Relaxed surfaces of V3In2Cl8 (P63/mmc)

Miller indices refer to the conventional cell with roughly a = 7.2 Å, c = 14.9 Å. A slab's termination, or an adsorbate's site, needn't be the most stable one. Unless it was free, the lattice is the bulk crystal's, which may come from another functional.

A (0001) slab (32 Cl, 8 In and 12 V atoms), relaxed in r2SCAN+rVV10 with the first 20 atoms held:
52
Lattice="7.1452 0 0 0 12.4963 0 0 0 29.4782" pbc="T T F"
Cl 5.314 1.085 12.347
Cl 1.742 7.333 12.347
Cl 1.802 1.052 12.414
Cl 3.588 4.111 12.407
Cl 0.024 4.174 12.425
Cl 5.375 7.3 12.414
Cl 0.015 10.359 12.407
Cl 3.596 10.422 12.425
In 3.599 2.064 14.739
In 3.51 6.244 14.739
In 0.026 8.312 14.739
In 7.083 12.492 14.739
Cl 1.802 1.052 17.065
Cl 5.314 1.085 17.131
Cl 3.588 4.111 17.071
Cl 0.024 4.174 17.053
Cl 1.742 7.333 17.131
Cl 5.375 7.3 17.065
Cl 0.015 10.359 17.071
Cl 3.596 10.422 17.053
In 0.025 4.175 7.647
In 3.598 10.423 7.647
Cl 0.013 2.148 9.586
Cl 3.595 2.076 9.615
Cl 1.728 5.156 9.637
Cl 5.39 5.186 9.577
Cl 0.022 8.324 9.615
Cl 3.586 8.396 9.586
Cl 1.817 11.434 9.577
Cl 5.301 11.405 9.637
V 1.804 3.094 11.022
V 5.389 3.159 11.002
V 7.111 6.244 11.011
V 5.377 9.342 11.022
V 1.816 9.407 11.002
V 3.538 12.492 11.011
V 3.537 0.004 18.469
V 1.815 3.087 18.458
V 5.382 3.156 18.48
V 7.11 6.252 18.469
V 5.387 9.336 18.458
V 1.809 9.404 18.48
Cl 1.696 5.138 19.838
Cl 5.268 11.386 19.838
Cl 3.598 2.074 19.872
Cl 0.016 2.183 19.889
Cl 5.413 5.175 19.895
Cl 0.025 8.322 19.872
Cl 3.588 8.431 19.889
Cl 1.84 11.423 19.895
In 7.081 0.004 21.641
In 3.508 6.252 21.641

A (10-10) slab (32 Cl, 8 In and 12 V atoms), relaxed in r2SCAN+rVV10 with the first 22 atoms held:
52
Lattice="7.1452 0 0 0 14.9182 0 0 0 27.0462" pbc="T T F"
In 7.083 3.73 11.449
V 3.539 0 11.454
V 3.539 7.459 11.454
In 7.083 11.189 11.458
Cl 5.314 1.337 12.538
Cl 1.802 1.404 12.506
Cl 1.802 6.055 12.506
Cl 5.314 6.122 12.538
In 3.599 3.73 13.518
Cl 3.596 8.875 13.528
Cl 3.596 13.503 13.528
Cl 0.015 8.857 13.591
Cl 0.015 13.521 13.591
V 1.811 0.011 14.545
V 1.811 7.448 14.545
V 5.384 7.47 14.611
V 5.384 14.907 14.611
Cl 0.024 1.416 15.627
Cl 3.588 1.397 15.565
Cl 0.024 6.043 15.627
Cl 3.588 6.062 15.565
In 0.026 11.189 15.638
Cl 3.624 8.461 7.181
Cl 3.623 13.927 7.181
Cl 0.073 8.653 7.3
Cl 0.072 13.73 7.301
V 5.465 0.029 8.441
V 5.465 7.435 8.439
V 1.808 0.011 8.495
V 1.809 7.454 8.493
In 3.533 11.195 8.752
Cl 0.06 1.603 9.129
Cl 0.061 5.863 9.127
Cl 3.628 1.463 9.43
Cl 3.629 6 9.426
Cl 1.85 8.92 10.4
Cl 5.253 8.879 10.356
Cl 1.85 13.457 10.4
Cl 5.252 13.498 10.355
Cl 1.712 8.741 16.716
Cl 5.41 8.804 16.741
Cl 1.713 13.638 16.718
Cl 5.411 13.575 16.743
In 3.515 11.203 17.451
V 7.103 0.294 17.742
V 7.102 7.167 17.739
In 3.449 3.75 17.787
Cl 5.423 1.622 18.813
Cl 5.423 5.837 18.812
Cl 1.609 1.529 18.932
Cl 1.608 5.93 18.929
In 7.054 3.713 20.175

A (11-22) slab (64 Cl, 16 In and 24 V atoms), relaxed in r2SCAN+rVV10 with the first 42 atoms held:
104
Lattice="12.4963 0 0 0 16.5411 0 0 0 27.4638" pbc="T T F"
In 6.244 5.488 11.439
In 0.005 13.759 11.439
V 3.157 1.305 11.514
V 9.339 1.325 11.523
In 2.064 5.45 11.519
V 3.091 9.576 11.514
V 9.405 9.595 11.523
In 4.184 13.72 11.519
Cl 1.085 2.551 12.033
Cl 5.163 10.822 12.033
Cl 7.3 2.585 12.116
Cl 11.444 10.856 12.116
Cl 10.422 7.538 12.517
Cl 4.111 7.558 12.517
Cl 2.137 15.828 12.517
Cl 8.323 15.808 12.517
V 6.248 0.569 13.076
V 0 8.839 13.076
Cl 4.174 1.821 13.74
Cl 10.359 1.808 13.724
Cl 2.074 10.091 13.74
Cl 8.385 10.079 13.724
Cl 7.3 6.78 14.125
Cl 1.085 6.866 14.1
Cl 5.163 15.137 14.1
Cl 11.444 15.051 14.125
In 8.312 3.907 14.741
In 12.492 3.945 14.661
V 9.339 8.033 14.736
V 3.157 8.052 14.745
In 6.253 12.216 14.661
In 10.432 12.177 14.741
V 3.091 16.323 14.745
V 9.405 16.303 14.736
Cl 1.052 1.042 15.338
Cl 7.333 1.008 15.255
Cl 5.196 9.313 15.338
Cl 11.412 9.279 15.255
Cl 4.174 5.995 15.739
Cl 10.359 6.015 15.739
Cl 2.074 14.265 15.739
Cl 8.385 14.285 15.739
Cl 4.754 1.964 7.145
Cl 1.495 10.234 7.145
Cl 11.353 2.025 7.677
Cl 7.392 10.296 7.677
Cl 10.399 5.41 7.841
In 8.117 7.018 7.801
Cl 8.346 13.68 7.841
In 10.628 15.289 7.801
In 0.119 7.854 8.07
In 6.129 16.125 8.07
V 3.039 2.697 8.53
V 3.209 10.968 8.53
V 9.488 3.292 8.614
V 9.256 11.563 8.614
Cl 1.16 4.16 8.88
Cl 7.368 4.453 8.942
Cl 5.088 12.431 8.88
Cl 11.376 12.723 8.942
Cl 8.414 1.082 9.193
Cl 10.33 9.352 9.193
Cl 1.967 0.728 9.343
Cl 4.281 8.999 9.343
V 12.456 2.184 9.852
V 6.289 10.455 9.852
Cl 4.177 3.312 10.51
Cl 2.071 11.582 10.51
Cl 11.331 0.123 10.699
Cl 7.413 8.394 10.699
Cl 10.499 3.436 10.792
Cl 8.246 11.707 10.792
Cl 5.193 0.051 10.881
Cl 1.055 8.321 10.881
V 6.237 7.264 16.32
V 0.011 15.534 16.32
Cl 3.969 0.337 17.02
Cl 10.453 0.272 16.957
Cl 8.291 8.543 16.957
Cl 2.279 8.607 17.02
Cl 1.004 5.26 17.207
Cl 5.244 13.531 17.207
Cl 7.388 5.328 17.382
Cl 11.356 13.599 17.382
V 9.457 6.537 17.886
V 9.287 14.808 17.886
In 6.074 2.497 17.974
V 3.081 6.379 17.951
In 0.174 10.767 17.974
V 3.167 14.649 17.951
In 1.698 2.062 18.189
In 4.551 10.333 18.189
Cl 5.188 7.522 18.55
Cl 1.06 15.793 18.55
Cl 3.911 4.15 18.672
Cl 2.337 12.421 18.672
Cl 11.123 7.978 18.904
Cl 7.622 16.248 18.904
Cl 10.453 4.654 19.041
Cl 8.291 12.925 19.041
V 12.427 6.03 19.159
V 6.317 14.3 19.159
Cl 1.951 6.866 20.083
Cl 4.297 15.136 20.083

A (11-22) slab (64 Cl, 16 In and 24 V atoms), relaxed in r2SCAN+rVV10 with the first 42 atoms held:
104
Lattice="12.4963 0 0 0 16.5411 0 0 0 27.4488" pbc="T T F"
Cl 4.174 4.907 11.725
Cl 10.359 4.894 11.71
Cl 2.074 13.178 11.725
Cl 8.385 13.165 11.71
Cl 11.444 1.596 12.111
Cl 5.163 1.682 12.085
Cl 7.3 9.867 12.111
Cl 1.085 9.953 12.085
In 12.492 7.031 12.647
In 6.253 15.302 12.647
V 9.405 2.849 12.721
V 3.091 2.868 12.73
In 8.312 6.993 12.727
V 3.157 11.139 12.73
V 9.339 11.119 12.721
In 10.432 15.264 12.727
Cl 7.333 4.095 13.241
Cl 11.412 12.365 13.241
Cl 1.052 4.129 13.324
Cl 5.196 12.399 13.324
Cl 2.074 0.811 13.724
Cl 8.385 0.831 13.725
Cl 4.174 9.081 13.724
Cl 10.359 9.101 13.725
V 0 2.112 14.284
V 6.248 10.383 14.284
Cl 4.111 3.351 14.932
Cl 10.422 3.364 14.947
Cl 2.137 11.622 14.932
Cl 8.323 11.635 14.947
Cl 5.196 0.053 15.333
Cl 11.412 0.139 15.308
Cl 1.052 8.323 15.333
Cl 7.333 8.409 15.308
V 3.157 1.305 15.943
In 2.064 5.45 15.949
In 6.244 5.488 15.869
V 3.091 9.576 15.943
In 4.184 13.72 15.949
In 0.005 13.759 15.869
V 9.339 1.325 15.953
V 9.405 9.595 15.953
Cl 1.745 4.186 7.515
In 1.516 7.11 7.458
Cl 4.503 12.457 7.515
In 4.732 15.381 7.458
Cl 4.233 6.484 8.261
Cl 2.015 14.755 8.261
Cl 10.931 5.653 8.468
Cl 7.814 13.923 8.468
Cl 11.101 2.406 8.827
Cl 7.643 10.677 8.827
Cl 5.153 3.058 8.883
Cl 1.095 11.328 8.883
V 0.149 4.153 9.351
V 3.31 4.51 9.435
V 6.099 12.424 9.351
V 2.939 12.781 9.435
V 9.48 4.061 9.611
V 9.265 12.332 9.611
Cl 7.473 5.475 9.88
Cl 11.271 13.746 9.88
Cl 1.437 6.095 10.189
Cl 4.811 14.366 10.189
Cl 1.961 2.638 10.444
In 5.438 7.761 10.396
Cl 4.287 10.909 10.444
In 0.811 16.032 10.396
Cl 8.24 2.203 10.595
Cl 10.504 10.474 10.595
V 6.232 3.598 11.014
V 0.016 11.869 11.014
Cl 1.089 2.555 16.483
Cl 5.16 10.825 16.483
Cl 7.376 2.596 16.721
Cl 10.481 7.455 16.683
Cl 11.369 10.867 16.721
Cl 8.263 15.726 16.683
Cl 4.183 7.586 16.893
Cl 2.065 15.856 16.893
V 6.297 0.503 17.509
V 12.448 8.774 17.509
Cl 4.258 1.887 18.135
Cl 1.99 10.158 18.135
Cl 10.347 1.583 18.242
Cl 8.397 9.854 18.242
Cl 7.274 6.425 18.423
Cl 11.471 14.696 18.423
Cl 1.236 6.871 18.569
Cl 5.012 15.141 18.569
V 9.373 7.601 18.829
V 9.372 15.871 18.829
V 3.196 8.245 18.937
V 3.052 16.515 18.937
In 0.088 3.198 19.25
In 6.161 11.469 19.25
In 7.992 3.872 19.635
Cl 10.276 5.494 19.642
In 10.752 12.143 19.635
Cl 8.468 13.764 19.642
Cl 7.454 0.595 19.67
Cl 11.29 8.866 19.67
Cl 1.324 0.769 20.269
Cl 4.924 9.04 20.269

A (11-20) slab (64 Cl, 16 In and 24 V atoms), relaxed in r2SCAN+rVV10 with the first 52 atoms held:
104
Lattice="12.4963 0 0 0 14.9182 0 0 0 27.1348" pbc="T T F"
V 9.405 0.011 10.922
Cl 5.163 1.337 10.853
Cl 11.444 1.404 10.913
Cl 5.163 6.122 10.853
Cl 11.444 6.055 10.913
V 9.405 7.448 10.922
V 3.091 7.47 10.922
Cl 7.333 8.797 10.853
Cl 1.052 8.863 10.913
Cl 1.052 13.514 10.913
Cl 7.333 13.581 10.853
V 3.091 14.907 10.922
V 0 0 12.649
In 6.253 3.73 12.621
V 0 7.459 12.649
In 6.244 11.189 12.621
Cl 2.074 1.416 12.707
Cl 8.385 1.397 12.699
In 10.432 3.73 12.71
Cl 2.074 6.043 12.707
Cl 8.385 6.062 12.699
Cl 4.111 8.857 12.699
Cl 10.422 8.875 12.707
In 2.064 11.189 12.71
Cl 4.111 13.521 12.699
Cl 10.422 13.503 12.707
Cl 11.412 1.337 14.425
Cl 11.412 6.122 14.425
Cl 1.085 8.797 14.425
Cl 1.085 13.581 14.425
V 3.157 0.011 14.495
Cl 5.196 1.404 14.485
Cl 5.196 6.055 14.485
V 3.157 7.448 14.495
V 9.339 7.47 14.495
Cl 7.3 8.863 14.485
Cl 7.3 13.514 14.485
V 9.339 14.907 14.495
V 6.248 0 16.222
In 0.005 3.73 16.193
V 6.248 7.459 16.222
In 12.492 11.189 16.193
Cl 2.137 1.397 16.271
Cl 8.323 1.416 16.28
In 4.184 3.73 16.282
Cl 8.323 6.043 16.28
Cl 2.137 6.062 16.271
Cl 4.174 8.875 16.28
Cl 10.359 8.857 16.271
In 8.312 11.189 16.282
Cl 4.174 13.503 16.28
Cl 10.359 13.521 16.271
Cl 10.856 1.653 6.797
Cl 10.853 5.805 6.796
Cl 1.643 9.114 6.796
Cl 1.64 13.265 6.797
Cl 5.101 1.271 7.297
Cl 5.102 6.188 7.297
Cl 7.395 8.73 7.297
Cl 7.396 13.648 7.297
V 9.31 0.162 7.688
V 9.308 7.297 7.688
V 3.188 7.622 7.688
V 3.187 14.757 7.688
In 11.909 3.73 8.501
In 0.587 11.188 8.501
In 4.192 3.73 9.039
In 8.305 11.189 9.039
V 6.248 0 9.09
Cl 2.082 1.375 9.117
Cl 2.083 6.085 9.117
V 6.248 7.459 9.09
Cl 10.414 8.833 9.117
Cl 10.414 13.543 9.117
Cl 8.217 1.545 9.289
Cl 8.217 5.914 9.29
Cl 4.279 9.005 9.29
Cl 4.279 13.373 9.289
Cl 5.103 1.286 18.042
Cl 11.132 1.968 17.978
Cl 11.132 5.491 17.978
Cl 5.103 6.173 18.042
Cl 7.393 8.745 18.042
Cl 1.364 9.427 17.978
Cl 1.364 12.95 17.978
Cl 7.393 13.633 18.042
V 0 0 18.096
V 9.388 0.197 18.105
V 9.388 7.263 18.105
V 0 7.459 18.096
V 3.108 7.656 18.105
V 3.108 14.722 18.105
Cl 1.595 0.967 19.611
Cl 1.595 6.492 19.611
Cl 10.901 8.426 19.611
Cl 10.901 13.951 19.611
Cl 8.389 1.769 19.779
Cl 8.389 5.69 19.779
Cl 4.108 9.229 19.779
Cl 4.108 13.149 19.779
In 6.279 3.729 19.868
In 6.217 11.189 19.868
In 10.432 3.73 20.468
In 2.064 11.189 20.468

A (10-11) slab (64 Cl, 16 In and 24 V atoms), relaxed in r2SCAN+rVV10 with the first 36 atoms held:
104
Lattice="14.3948 0 0 3.5467 16.1564 0 0 0 25.0575" pbc="T T F"
Cl 3.669 5.001 11.226
Cl 7.262 5.01 11.235
Cl 10.867 5.001 11.226
Cl 14.46 5.01 11.235
V 1.894 3.327 11.597
V 5.435 3.323 11.633
V 9.092 3.327 11.597
V 12.632 3.323 11.633
V 7.266 11.389 11.663
V 14.463 11.389 11.663
Cl 3.666 1.605 12.05
Cl 10.864 1.605 12.05
Cl 7.268 1.707 12.009
Cl 14.466 1.707 12.009
Cl 3.669 9.296 13.011
Cl 7.262 9.283 13.012
Cl 10.867 9.296 13.011
Cl 14.46 9.283 13.012
In 3.686 14.857 13.007
In 10.883 14.857 13.007
Cl 9.04 12.29 13.125
Cl 16.238 12.29 13.125
Cl 5.498 12.272 13.152
Cl 12.696 12.272 13.152
Cl 1.954 3.763 14.031
Cl 9.152 3.763 14.031
In 3.656 6.357 14.023
In 10.854 6.357 14.023
Cl 5.439 3.817 14.057
Cl 12.636 3.817 14.057
V 3.719 2.1 14.519
V 10.917 2.1 14.519
V 5.435 10.191 14.488
V 9.092 10.214 14.46
V 12.632 10.191 14.488
V 16.289 10.214 14.46
In 3.692 0.553 7.049
In 10.889 0.553 7.049
Cl 7.226 11.742 7.315
Cl 14.423 11.742 7.315
Cl 3.627 11.668 7.462
Cl 10.824 11.668 7.462
Cl 5.432 14.692 7.488
Cl 9.025 14.698 7.539
Cl 12.629 14.692 7.488
Cl 16.223 14.698 7.539
Cl 5.531 5.862 7.901
Cl 12.728 5.862 7.901
Cl 1.691 6.089 8.117
Cl 8.889 6.089 8.117
In 7.151 8.982 8.235
In 14.348 8.982 8.235
V 5.438 12.593 8.769
V 9.006 12.568 8.793
V 12.635 12.593 8.769
V 16.204 12.568 8.793
V 7.243 4.493 8.862
V 14.441 4.493 8.862
In 0.104 0.087 9.168
In 7.302 0.087 9.168
Cl 1.845 2.843 9.198
Cl 5.503 2.78 9.244
Cl 9.043 2.843 9.198
Cl 12.7 2.78 9.244
In 3.763 7.388 9.353
In 10.961 7.388 9.353
Cl 8.943 10.481 10.13
Cl 16.14 10.481 10.13
Cl 5.526 10.561 10.171
Cl 12.723 10.561 10.171
Cl 3.628 13.437 10.266
Cl 10.825 13.437 10.266
Cl 7.225 13.49 10.33
Cl 14.422 13.49 10.33
Cl 1.963 0.44 14.915
Cl 9.161 0.44 14.915
Cl 5.487 0.457 14.901
Cl 12.685 0.457 14.901
In 7.275 13.817 15.064
In 14.473 13.817 15.064
In 7.381 5.065 15.836
In 14.579 5.065 15.836
Cl 5.716 8.005 15.767
Cl 12.913 8.005 15.767
Cl 3.665 11.366 15.898
Cl 10.863 11.366 15.898
Cl 7.242 11.029 15.953
Cl 14.439 11.029 15.953
Cl 2.073 8.315 16.118
Cl 9.27 8.315 16.118
V 4.092 9.248 16.842
V 11.29 9.248 16.842
Cl 3.708 2.611 16.982
Cl 10.905 2.611 16.982
V 5.539 0.879 17.247
V 12.736 0.879 17.247
V 1.877 0.879 17.257
V 9.075 0.879 17.257
Cl 7.306 2.596 17.329
Cl 14.503 2.596 17.329
Cl 3.655 15.482 17.836
Cl 10.852 15.482 17.836
Cl 7.257 15.598 17.967
Cl 14.454 15.598 17.967

A (21-30) slab (96 Cl, 24 In and 36 V atoms), relaxed in r2SCAN+rVV10 with the first 65 atoms held:
156
Lattice="14.9182 0 0 0 18.9835 0 0 0 28.6705" pbc="T T F"
Cl 1.416 6.721 11.598
Cl 6.043 6.721 11.598
In 11.189 6.729 11.592
Cl 1.397 16.165 11.639
Cl 6.062 16.165 11.639
Cl 8.797 8.665 11.983
Cl 13.581 8.665 11.983
Cl 8.863 18.224 11.998
Cl 13.514 18.224 11.998
V 0 1.24 12.35
V 7.459 1.24 12.35
In 3.73 10.707 12.334
In 11.189 10.713 12.327
Cl 1.337 3.291 12.702
Cl 6.122 3.291 12.702
Cl 1.404 12.807 12.766
Cl 6.055 12.807 12.766
Cl 8.857 5.374 13.125
Cl 13.521 5.374 13.125
In 3.73 14.826 13.187
Cl 8.875 14.83 13.178
Cl 13.503 14.83 13.178
V 7.47 16.889 13.539
V 14.907 16.889 13.539
V 0.011 7.353 13.589
V 7.448 7.353 13.589
Cl 1.416 18.902 13.949
Cl 6.043 18.902 13.949
In 11.189 18.91 13.943
Cl 1.397 9.362 13.991
Cl 6.062 9.362 13.991
Cl 8.797 1.863 14.335
Cl 13.581 1.863 14.335
Cl 8.863 11.422 14.35
Cl 13.514 11.422 14.35
In 3.73 3.905 14.686
In 11.189 3.911 14.679
V 0 13.421 14.701
V 7.459 13.421 14.701
Cl 1.404 6.004 15.118
Cl 6.055 6.004 15.118
Cl 1.337 15.472 15.054
Cl 6.122 15.472 15.054
In 3.73 8.023 15.539
Cl 8.875 8.028 15.53
Cl 13.503 8.028 15.53
Cl 8.857 17.555 15.477
Cl 13.521 17.555 15.477
V 0.011 0.551 15.941
V 7.448 0.551 15.941
V 7.47 10.086 15.891
V 14.907 10.086 15.891
Cl 1.397 2.56 16.343
Cl 6.062 2.56 16.343
Cl 1.416 12.099 16.301
Cl 6.043 12.099 16.301
In 11.189 12.108 16.295
Cl 8.863 4.619 16.702
Cl 13.514 4.619 16.702
Cl 8.797 14.044 16.687
Cl 13.581 14.044 16.687
In 3.73 16.086 17.038
In 11.189 16.092 17.031
V 0 6.619 17.053
V 7.459 6.619 17.053
Cl 14.131 3.43 7.034
Cl 8.369 12.83 7.166
Cl 13.973 12.824 7.17
Cl 1.704 16.545 7.362
Cl 5.672 16.515 7.368
In 3.607 5.401 7.573
V 0.284 14.783 7.891
V 7.126 14.782 7.891
In 11.639 3.077 8.02
In 3.771 9.533 8.048
Cl 9.198 0.551 8.184
Cl 5.592 7.423 8.241
Cl 1.823 7.471 8.2
Cl 13.046 0.572 8.334
Cl 8.611 9.53 8.455
Cl 13.737 9.538 8.476
In 11.178 13.32 8.85
V 14.78 2.179 8.958
V 0.007 11.538 9.029
V 7.437 11.534 9.026
V 7.638 1.957 9.239
Cl 6.121 3.846 9.263
Cl 1.552 3.944 9.394
Cl 5.853 13.442 9.426
Cl 1.586 13.454 9.412
In 3.668 17.166 9.361
Cl 8.737 15.422 9.531
Cl 13.611 15.428 9.546
Cl 8.788 6.056 9.596
Cl 13.599 6.06 9.603
In 11.12 17.893 9.718
V 7.359 8.043 9.962
V 0.092 8.055 9.966
Cl 1.206 0.595 10.272
Cl 1.518 10.092 10.305
Cl 5.94 10.082 10.315
Cl 6.171 0.497 10.362
Cl 8.921 12.256 10.774
Cl 13.446 12.261 10.778
Cl 13.456 2.747 10.927
In 3.63 2.335 10.96
Cl 9.01 2.719 11.019
V 0.007 4.747 11.191
V 7.474 4.724 11.185
V 0.014 14.171 11.276
V 7.438 14.169 11.276
Cl 1.312 8.659 17.416
Cl 6.144 8.659 17.416
Cl 1.091 17.918 17.528
Cl 6.402 17.943 17.601
Cl 8.907 1.372 17.824
Cl 13.458 1.368 17.817
Cl 8.823 10.799 17.908
Cl 13.555 10.799 17.911
In 3.817 0.976 18.023
V 0.039 3.309 18.256
V 7.409 3.312 18.264
V 0.203 12.746 18.347
V 7.249 12.724 18.346
Cl 1.525 5.291 18.543
Cl 5.922 5.301 18.536
Cl 1.913 14.545 18.565
Cl 5.526 14.517 18.554
In 11.126 4.76 18.833
V 7.515 15.859 18.82
V 14.856 15.911 18.912
Cl 8.893 7.198 19.035
Cl 13.482 7.188 19.042
Cl 9.504 17.206 19.09
Cl 12.877 17.289 19.163
V 14.735 18.851 19.325
In 11.256 9.468 19.351
V 7.732 18.906 19.485
Cl 1.336 1.749 19.717
Cl 6.076 1.776 19.715
In 3.736 8.899 19.786
Cl 1.699 11.421 19.776
Cl 5.75 11.415 19.781
Cl 8.474 13.988 20.042
Cl 13.902 13.994 20.047
Cl 8.583 4.019 20.333
Cl 13.757 3.973 20.33
V 0.175 6.004 20.406
V 7.26 6.048 20.398
Cl 0.866 17.209 20.732
Cl 6.661 17.07 20.77
In 3.706 13.072 20.857
Cl 9.003 0.627 21.413
Cl 1.545 7.49 21.492
Cl 5.889 7.53 21.493
In 9.301 17.044 22.111
